Relaxed structures: R-3c PrAlO3(11-20) on Cmc21 Rb2S3(100)

2 cells of PrAlO3(11-20) on 1 of Rb2S3(100), with [2-201] along [001]; the film is strained by +1.6% and −2.3% in the plane and −0.2% along its normal. The learned potential PET-MAD placed the film on the substrate, for up to three pairs of terminations. DFT then relaxed up to 6 Å on each side of the interface, with the rest of the substrate held and the rest of the film rigid, and the same atoms of each slab alone.

The interface (28 Al, 84 O, 28 Pr, 20 Rb and 30 S atoms), relaxed in r2SCAN+rVV10:
190
Lattice="7.6384 0 0 0 10.3684 0 0 0 50.4" pbc="T T F"
S 6.469 3.045 6.515
S 2.652 7.331 6.513
Rb 1.786 4.271 7.825
Rb 5.609 6.092 7.828
S 5.302 2.86 8.207
S 1.473 7.5 8.2
Rb 0.042 0.663 8.347
Rb 3.852 9.7 8.354
S 6.441 3.512 9.839
S 2.61 6.855 9.836
S 2.586 1.789 10.167
S 6.401 8.586 10.165
Rb 5.507 1.085 11.862
S 1.402 2.134 11.862
Rb 3.799 4.443 11.862
Rb 7.618 5.926 11.862
S 5.221 8.234 11.862
Rb 1.688 9.284 11.862
S 2.567 1.681 13.532
S 6.386 8.688 13.532
S 6.386 3.503 13.924
S 2.567 6.865 13.924
Rb 7.618 0.741 15.594
S 5.221 3.05 15.594
Rb 1.688 4.1 15.594
Rb 5.507 6.269 15.594
S 1.402 7.318 15.594
Rb 3.799 9.627 15.594
S 6.386 3.503 17.264
S 2.567 6.865 17.264
S 2.567 1.681 17.656
S 6.386 8.688 17.656
Rb 5.508 1.081 19.301
Rb 3.806 4.427 19.32
Rb 7.627 5.942 19.33
S 5.237 8.248 19.349
Rb 1.684 9.292 19.29
S 1.423 2.122 19.353
S 2.605 1.596 20.999
S 6.422 8.763 20.997
S 6.413 3.474 21.34
S 2.617 6.919 21.315
S 1.509 7.278 23.031
Rb 7.576 0.701 23.107
S 5.379 3.115 23.102
Rb 2.092 4.067 23.054
Rb 5.883 6.318 23.073
Rb 3.749 9.649 23.124
S 6.853 3.513 24.539
S 2.91 6.846 24.531
O 2.655 4.048 25.717
O 6.521 6.344 25.716
O 6.523 0.773 25.759
O 2.67 9.618 25.756
Pr 4.617 5.156 26.644
Al 6.493 2.405 26.74
O 4.583 2.528 26.727
Pr 0.8 5.239 26.686
O 4.622 7.892 26.736
Al 2.709 7.995 26.741
Pr 0.784 0.008 26.904
Pr 4.605 0.021 26.901
O 0.796 2.536 26.884
Al 2.708 2.735 26.91
Al 6.481 7.66 26.909
O 0.769 7.846 26.875
O 6.446 4.045 27.82
O 2.781 6.349 27.81
O 2.734 1.194 27.974
O 6.477 9.203 27.977
O 6.457 1.47 28.346
O 2.732 8.926 28.348
O 2.774 3.744 28.374
O 6.429 6.653 28.373
O 0.786 5.208 29.26
O 0.782 0.021 29.385
Pr 0.79 2.617 29.443
Al 2.686 5.207 29.433
Al 6.523 5.192 29.433
Al 2.679 0.013 29.49
Al 6.523 0.018 29.491
Pr 4.621 2.618 29.472
Pr 0.771 7.786 29.451
Pr 4.58 7.777 29.464
O 4.601 0.01 29.564
O 4.604 5.194 29.572
O 6.615 3.767 30.631
O 2.597 6.635 30.628
O 2.61 1.446 30.671
O 6.6 8.956 30.673
O 6.595 1.171 30.947
O 2.578 4.061 30.941
O 6.623 6.341 30.94
O 2.601 9.23 30.948
O 4.602 2.61 31.966
O 4.602 7.794 31.966
Pr 0.781 0.016 32.129
Pr 4.6 0.017 32.133
Al 2.692 2.608 32.131
Al 6.512 2.608 32.131
Pr 0.781 5.2 32.129
Pr 4.6 5.201 32.133
Al 2.692 7.793 32.131
Al 6.512 7.793 32.131
O 0.783 2.605 32.294
O 0.783 7.789 32.294
O 2.794 1.259 33.392
O 6.415 3.957 33.394
O 2.794 6.444 33.392
O 6.415 9.141 33.394
O 6.411 1.365 33.53
O 2.792 3.852 33.53
O 6.411 6.549 33.53
O 2.792 9.036 33.53
O 0.783 0.018 34.628
O 0.783 5.202 34.628
Al 2.693 0.016 34.793
Al 6.512 0.016 34.792
Pr 0.78 2.609 34.794
Pr 4.6 2.608 34.791
Al 2.693 5.2 34.793
Al 6.512 5.2 34.792
Pr 0.78 7.793 34.794
Pr 4.6 7.792 34.791
O 4.602 0.013 34.956
O 4.602 5.197 34.956
O 2.596 1.365 36.056
O 6.613 3.852 36.054
O 2.596 6.549 36.056
O 6.613 9.036 36.054
O 6.611 1.26 36.192
O 2.592 3.957 36.192
O 6.611 6.444 36.192
O 2.592 9.141 36.192
O 4.602 2.61 37.29
O 4.602 7.794 37.29
Pr 0.781 0.016 37.452
Pr 4.6 0.017 37.456
Al 2.692 2.608 37.454
Al 6.512 2.608 37.454
Pr 0.781 5.2 37.452
Pr 4.6 5.201 37.456
Al 2.692 7.793 37.454
Al 6.512 7.793 37.454
O 0.783 2.605 37.618
O 0.783 7.789 37.618
O 2.784 1.18 38.653
O 6.425 4.037 38.653
O 2.784 6.364 38.653
O 6.425 9.221 38.653
O 6.429 1.433 38.926
O 2.773 3.785 38.926
O 6.429 6.617 38.926
O 2.773 8.97 38.926
O 0.782 0.018 40.042
O 0.782 5.202 40.042
Al 2.7 0.013 40.143
Al 6.504 0.021 40.143
Pr 0.78 2.61 40.115
Pr 4.6 2.61 40.134
Al 2.7 5.197 40.143
Al 6.504 5.205 40.143
Pr 0.78 7.794 40.115
Pr 4.6 7.794 40.134
O 4.601 0.015 40.25
O 4.601 5.199 40.25
O 2.64 1.468 41.224
O 6.566 3.751 41.224
O 2.64 6.652 41.224
O 6.566 8.935 41.224
O 6.56 1.187 41.743
O 2.642 4.032 41.743
O 6.56 6.371 41.743
O 2.642 9.217 41.743
Al 2.674 2.422 42.728
Al 6.53 2.796 42.729
Al 2.674 7.607 42.728
Al 6.53 7.981 42.729
O 4.6 2.61 42.785
O 4.6 7.794 42.785
Pr 4.6 0.018 42.898
O 0.783 2.609 42.913
Pr 4.6 5.202 42.898
O 0.783 7.793 42.913
Pr 0.78 0.019 42.951
Pr 0.78 5.203 42.951
O 2.712 1.008 43.859
O 6.49 4.209 43.861
O 2.712 6.192 43.859
O 6.49 9.393 43.861

The strained slab of R-3c PrAlO3(11-20) alone (28 Al, 84 O and 28 Pr atoms), relaxed in r2SCAN+rVV10:
140
Lattice="7.6384 0 0 0 10.3684 0 0 0 32" pbc="T T F"
O 6.548 1.002 6.973
O 2.683 4.216 6.973
O 6.548 6.186 6.973
O 2.683 9.4 6.973
Pr 4.616 0.016 7.899
O 4.616 2.609 7.923
Pr 4.616 5.201 7.899
O 4.616 7.793 7.923
Pr 0.796 0.016 7.95
Pr 0.796 5.2 7.95
Al 6.502 2.416 8.083
O 0.797 2.608 8.069
Al 2.73 2.801 8.083
Al 6.502 7.6 8.083
O 0.797 7.793 8.069
Al 2.73 7.986 8.083
O 2.763 1.17 9.052
O 6.47 4.047 9.052
O 2.763 6.354 9.052
O 6.47 9.231 9.052
O 6.463 1.491 9.608
O 2.768 3.726 9.609
O 6.463 6.675 9.608
O 2.768 8.91 9.609
O 0.796 0.018 10.517
O 0.796 5.202 10.517
Al 2.697 0.018 10.662
Al 6.534 0.015 10.662
Pr 0.797 2.609 10.66
Pr 4.616 2.609 10.69
Al 2.697 5.202 10.662
Al 6.534 5.199 10.662
Pr 0.797 7.793 10.66
Pr 4.616 7.793 10.69
O 4.616 0.015 10.768
O 4.616 5.2 10.768
O 2.618 1.456 11.844
O 6.616 3.761 11.845
O 2.618 6.641 11.844
O 6.616 8.945 11.845
O 6.623 1.152 12.164
O 2.605 4.065 12.164
O 6.623 6.337 12.164
O 2.605 9.249 12.164
O 4.616 2.61 13.174
O 4.616 7.795 13.174
Pr 0.795 0.017 13.337
Pr 4.613 0.018 13.34
Al 2.706 2.609 13.339
Al 6.526 2.609 13.339
Pr 0.795 5.201 13.337
Pr 4.613 5.202 13.34
Al 2.706 7.793 13.339
Al 6.526 7.793 13.339
O 0.796 2.606 13.502
O 0.796 7.79 13.502
O 2.808 1.26 14.6
O 6.429 3.957 14.602
O 2.808 6.444 14.6
O 6.429 9.141 14.602
O 6.425 1.366 14.738
O 2.805 3.853 14.738
O 6.425 6.55 14.738
O 2.805 9.037 14.738
O 0.797 0.018 15.836
O 0.797 5.202 15.836
Al 2.706 0.017 16.001
Al 6.525 0.017 16
Pr 0.794 2.61 16.002
Pr 4.614 2.609 15.999
Al 2.706 5.201 16.001
Al 6.525 5.201 16
Pr 0.794 7.794 16.002
Pr 4.614 7.793 15.999
O 4.615 0.014 16.164
O 4.615 5.198 16.164
O 2.61 1.365 17.263
O 6.627 3.852 17.262
O 2.61 6.549 17.263
O 6.627 9.036 17.262
O 6.625 1.26 17.4
O 2.606 3.958 17.4
O 6.625 6.444 17.4
O 2.606 9.142 17.4
O 4.616 2.61 18.498
O 4.616 7.795 18.498
Pr 0.795 0.017 18.66
Pr 4.613 0.018 18.664
Al 2.706 2.609 18.662
Al 6.526 2.609 18.662
Pr 0.795 5.201 18.66
Pr 4.613 5.202 18.664
Al 2.706 7.793 18.662
Al 6.526 7.793 18.662
O 0.796 2.606 18.825
O 0.796 7.79 18.825
O 2.797 1.18 19.861
O 6.439 4.038 19.861
O 2.797 6.365 19.861
O 6.439 9.222 19.861
O 6.443 1.433 20.134
O 2.787 3.786 20.134
O 6.443 6.617 20.134
O 2.787 8.97 20.134
O 0.796 0.018 21.25
O 0.796 5.203 21.25
Pr 0.793 2.611 21.323
Pr 4.614 2.61 21.342
Pr 0.793 7.795 21.323
Pr 4.614 7.795 21.342
Al 2.714 0.013 21.351
Al 6.517 0.022 21.351
Al 2.714 5.197 21.351
Al 6.517 5.206 21.351
O 4.615 0.015 21.457
O 4.615 5.199 21.457
O 2.654 1.468 22.432
O 6.579 3.752 22.432
O 2.654 6.652 22.432
O 6.579 8.936 22.432
O 6.574 1.187 22.951
O 2.656 4.033 22.95
O 6.574 6.372 22.951
O 2.656 9.217 22.95
Al 2.688 2.423 23.936
Al 6.544 2.797 23.937
Al 2.688 7.607 23.936
Al 6.544 7.981 23.937
O 4.614 2.61 23.993
O 4.614 7.795 23.993
Pr 4.614 0.018 24.105
O 0.797 2.61 24.121
Pr 4.614 5.203 24.105
O 0.797 7.794 24.121
Pr 0.794 0.019 24.159
Pr 0.794 5.203 24.159
O 2.725 1.008 25.067
O 6.504 4.21 25.069
O 2.725 6.192 25.067
O 6.504 9.394 25.069

The interface (28 Al, 84 O, 28 Pr, 20 Rb and 30 S atoms), relaxed in r2SCAN+rVV10:
190
Lattice="7.6384 0 0 0 10.3684 0 0 0 50.4" pbc="T T F"
S 6.469 3.045 6.56
S 2.652 7.331 6.558
Rb 1.786 4.271 7.869
Rb 5.609 6.092 7.873
S 1.473 7.5 8.245
S 5.302 2.86 8.252
Rb 0.042 0.663 8.392
Rb 3.852 9.7 8.398
S 6.441 3.512 9.884
S 2.61 6.855 9.881
S 2.586 1.789 10.212
S 6.401 8.586 10.209
Rb 5.507 1.085 11.907
S 1.402 2.134 11.907
Rb 3.799 4.443 11.907
Rb 7.618 5.926 11.907
S 5.221 8.234 11.907
Rb 1.688 9.284 11.907
S 2.567 1.681 13.577
S 6.386 8.688 13.577
S 6.386 3.503 13.969
S 2.567 6.865 13.969
Rb 7.618 0.741 15.639
S 5.221 3.05 15.639
Rb 1.688 4.1 15.639
Rb 5.507 6.269 15.639
S 1.402 7.318 15.639
Rb 3.799 9.627 15.639
S 6.386 3.503 17.309
S 2.567 6.865 17.309
S 2.567 1.681 17.7
S 6.386 8.688 17.7
Rb 7.616 5.93 19.313
Rb 5.566 1.073 19.384
S 1.425 2.159 19.389
Rb 3.796 4.458 19.359
S 5.198 8.235 19.36
Rb 1.731 9.299 19.439
S 6.432 8.58 21.017
S 2.631 1.752 21.053
S 6.483 3.531 21.356
S 2.445 6.862 21.508
S 5.457 2.901 23.039
Rb 5.464 6.173 23.036
S 1.169 7.427 23.041
Rb 4.389 10.219 23.183
Rb 0.367 0.393 23.325
Rb 1.985 4.21 23.299
S 2.427 8.269 24.49
S 6.749 3.39 24.612
O 5.887 0.483 25.545
O 2.02 0.788 25.683
O 2.007 5.62 25.677
O 5.878 6.066 25.696
O 3.973 4.078 26.52
O 3.956 9.335 26.599
Al 5.836 4.436 26.712
Pr 0.223 6.811 26.656
Pr 3.885 6.788 26.698
Al 2.063 9.59 26.73
Pr 0.073 1.619 26.757
Pr 3.991 1.617 26.755
O 0.129 9.391 26.8
Al 5.829 9.562 26.802
Al 2.097 4.346 26.888
O 0.143 4.267 26.953
O 2.121 2.845 27.9
O 2.105 8.064 27.905
O 5.799 2.942 27.987
O 5.793 8.143 27.995
O 2.171 0.247 28.245
O 5.734 0.354 28.157
O 5.646 5.496 28.18
O 2.259 5.44 28.289
O 0.141 6.804 29.184
O 0.138 1.647 29.25
Al 2.037 1.679 29.41
Al 5.877 1.672 29.419
Pr 4.013 4.232 29.44
Pr 0.109 4.275 29.422
Al 2.046 6.87 29.416
Al 5.867 6.855 29.383
Pr 0.13 9.431 29.394
Pr 3.959 9.415 29.406
O 3.957 1.718 29.553
O 3.955 6.943 29.603
O 1.917 3.079 30.63
O 1.896 8.267 30.627
O 5.982 0.36 30.731
O 5.986 5.546 30.73
O 6.023 8.134 30.745
O 5.989 2.954 30.756
O 1.948 0.495 30.86
O 1.932 5.688 30.87
O 3.958 4.267 31.915
O 3.958 9.451 31.915
Pr 0.136 1.673 32.078
Pr 3.955 1.674 32.081
Al 2.048 4.265 32.079
Al 5.867 4.265 32.08
Pr 0.136 6.857 32.078
Pr 3.955 6.858 32.081
Al 2.048 9.45 32.079
Al 5.867 9.45 32.08
O 0.138 4.262 32.243
O 0.138 9.446 32.243
O 5.771 0.43 33.342
O 2.15 2.917 33.341
O 5.771 5.614 33.342
O 2.15 8.101 33.341
O 2.147 0.325 33.478
O 5.766 3.022 33.478
O 2.147 5.509 33.478
O 5.766 8.206 33.478
O 0.138 1.675 34.576
O 0.138 6.859 34.576
Al 2.048 1.673 34.741
Al 5.867 1.673 34.741
Pr 0.136 4.266 34.742
Pr 3.955 4.265 34.739
Al 2.048 6.857 34.741
Al 5.867 6.857 34.741
Pr 3.955 9.449 34.739
Pr 0.136 9.45 34.742
O 3.957 1.67 34.904
O 3.957 6.854 34.904
O 5.969 0.324 36.002
O 1.952 3.022 36.004
O 5.969 5.509 36.002
O 1.952 8.206 36.004
O 1.947 0.43 36.14
O 5.966 2.917 36.14
O 1.947 5.614 36.14
O 5.966 8.101 36.14
O 3.958 4.267 37.238
O 3.958 9.451 37.238
Pr 0.136 1.673 37.401
Pr 3.955 1.674 37.404
Al 2.048 4.265 37.402
Al 5.867 4.265 37.403
Pr 0.136 6.857 37.401
Pr 3.955 6.858 37.404
Al 2.048 9.45 37.402
Al 5.867 9.45 37.403
O 0.138 4.262 37.566
O 0.138 9.446 37.566
O 5.779 0.486 38.625
O 5.779 5.671 38.625
O 2.148 0.382 38.727
O 2.152 2.969 38.745
O 2.148 5.566 38.727
O 2.152 8.153 38.745
O 5.758 3.068 38.845
O 5.758 8.252 38.845
O 0.136 1.712 39.958
O 0.136 6.897 39.958
Al 2.055 1.671 40.09
Al 5.861 1.681 40.092
Pr 0.154 4.235 40.061
Pr 3.941 4.256 40.08
Al 2.055 6.855 40.09
Al 5.861 6.865 40.092
Pr 0.154 9.419 40.061
Pr 3.941 9.44 40.08
O 3.958 1.655 40.218
O 3.958 6.839 40.218
O 5.962 0.23 41.214
O 5.962 5.414 41.214
O 1.94 0.294 41.28
O 1.94 5.478 41.28
O 1.998 2.918 41.543
O 1.998 8.102 41.543
O 5.922 2.857 41.618
O 5.922 8.041 41.618
Al 2.025 4.4 42.702
Al 5.899 4.383 42.683
Al 2.025 9.584 42.702
Al 5.899 9.567 42.683
Pr 3.957 1.598 42.837
O 3.951 4.144 42.775
Pr 3.957 6.782 42.837
O 3.951 9.328 42.775
Pr 0.144 1.592 42.861
Pr 0.144 6.776 42.861
O 0.149 4.1 42.954
O 0.149 9.284 42.954
O 2.072 0.667 43.819
O 5.851 0.653 43.78
O 5.851 5.838 43.78
O 2.072 5.851 43.819

The strained slab of R-3c PrAlO3(11-20) alone (28 Al, 84 O and 28 Pr atoms), relaxed in r2SCAN+rVV10:
140
Lattice="7.6384 0 0 0 10.3684 0 0 0 32" pbc="T T F"
O 5.921 0.693 6.948
O 5.921 5.878 6.949
O 2.038 0.673 6.998
O 2.038 5.858 6.998
O 3.985 4.102 7.78
O 3.985 9.286 7.781
Pr 0.156 1.628 7.947
Pr 3.983 1.613 7.912
Pr 0.156 6.812 7.947
Pr 3.983 6.797 7.912
O 0.145 4.166 8.046
O 0.145 9.35 8.047
Al 2.11 4.408 8.076
Al 5.844 4.431 8.05
Al 2.11 9.592 8.076
Al 5.844 9.615 8.05
O 2.147 2.878 9.143
O 2.147 8.063 9.143
O 5.805 2.948 9.227
O 5.805 8.132 9.227
O 5.711 0.317 9.47
O 5.711 5.502 9.47
O 2.208 0.242 9.551
O 2.208 5.426 9.551
O 0.155 1.651 10.464
O 0.155 6.835 10.464
Al 2.06 1.695 10.661
Al 5.885 1.682 10.662
Pr 3.992 4.234 10.687
Pr 0.137 4.271 10.665
Al 2.06 6.88 10.661
Al 5.885 6.867 10.662
Pr 3.992 9.418 10.687
Pr 0.137 9.455 10.665
O 3.97 1.742 10.845
O 3.97 6.926 10.845
O 1.922 3.095 11.882
O 1.922 8.28 11.882
O 6.011 0.389 12.008
O 6.019 2.977 11.997
O 6.011 5.573 12.008
O 6.019 8.161 11.997
O 1.951 0.517 12.13
O 1.951 5.701 12.13
O 3.973 4.278 13.174
O 3.973 9.463 13.174
Pr 0.151 1.685 13.336
Pr 3.97 1.686 13.34
Al 2.063 4.277 13.338
Al 5.882 4.277 13.338
Pr 0.151 6.869 13.336
Pr 3.97 6.87 13.34
Al 2.063 9.461 13.338
Al 5.882 9.461 13.338
O 0.153 4.274 13.501
O 0.153 9.458 13.501
O 5.786 0.441 14.601
O 2.165 2.928 14.6
O 5.786 5.625 14.601
O 2.165 8.112 14.6
O 2.162 0.336 14.737
O 5.782 3.034 14.737
O 2.162 5.52 14.737
O 5.782 8.218 14.737
O 0.154 1.686 15.835
O 0.154 6.87 15.835
Al 2.063 1.685 16
Al 5.882 1.685 15.999
Pr 0.151 4.278 16.001
Pr 3.971 4.277 15.998
Al 2.063 6.869 16
Al 5.882 6.869 15.999
Pr 0.151 9.462 16.001
Pr 3.971 9.461 15.998
O 3.972 1.682 16.163
O 3.972 6.866 16.163
O 5.984 0.336 17.261
O 1.967 3.033 17.263
O 5.984 5.52 17.261
O 1.967 8.217 17.263
O 1.963 0.442 17.399
O 5.982 2.928 17.399
O 1.963 5.626 17.399
O 5.982 8.113 17.399
O 3.973 4.278 18.497
O 3.973 9.463 18.497
Pr 0.151 1.685 18.66
Pr 3.97 1.686 18.663
Al 2.063 4.277 18.661
Al 5.882 4.277 18.662
Pr 0.151 6.869 18.66
Pr 3.97 6.87 18.663
Al 2.063 9.461 18.661
Al 5.882 9.461 18.662
O 0.153 4.274 18.825
O 0.153 9.458 18.825
O 5.794 0.498 19.884
O 5.794 5.682 19.884
O 2.163 0.394 19.986
O 2.167 2.981 20.004
O 2.163 5.578 19.986
O 2.167 8.165 20.004
O 5.774 3.079 20.104
O 5.774 8.263 20.104
O 0.151 1.724 21.217
O 0.151 6.908 21.217
Al 2.07 1.683 21.349
Pr 0.169 4.247 21.32
Pr 3.957 4.268 21.339
Al 2.07 6.867 21.349
Pr 0.169 9.431 21.32
Pr 3.957 9.452 21.339
Al 5.876 1.692 21.35
Al 5.876 6.876 21.35
O 3.974 1.667 21.477
O 3.974 6.851 21.477
O 5.977 0.241 22.473
O 1.955 0.305 22.539
O 5.977 5.426 22.473
O 1.955 5.489 22.539
O 2.013 2.93 22.802
O 2.013 8.114 22.802
O 5.937 2.869 22.877
O 5.937 8.053 22.877
Al 5.914 4.394 23.942
Al 5.914 9.579 23.942
O 3.966 4.155 24.034
Al 2.04 4.411 23.961
O 3.966 9.339 24.034
Al 2.04 9.595 23.961
Pr 0.16 1.603 24.119
Pr 3.972 1.609 24.096
Pr 0.16 6.788 24.119
Pr 3.972 6.793 24.096
O 0.165 4.112 24.213
O 0.165 9.296 24.213
O 5.866 0.665 25.039
O 5.866 5.849 25.039
O 2.087 0.679 25.078
O 2.087 5.863 25.078
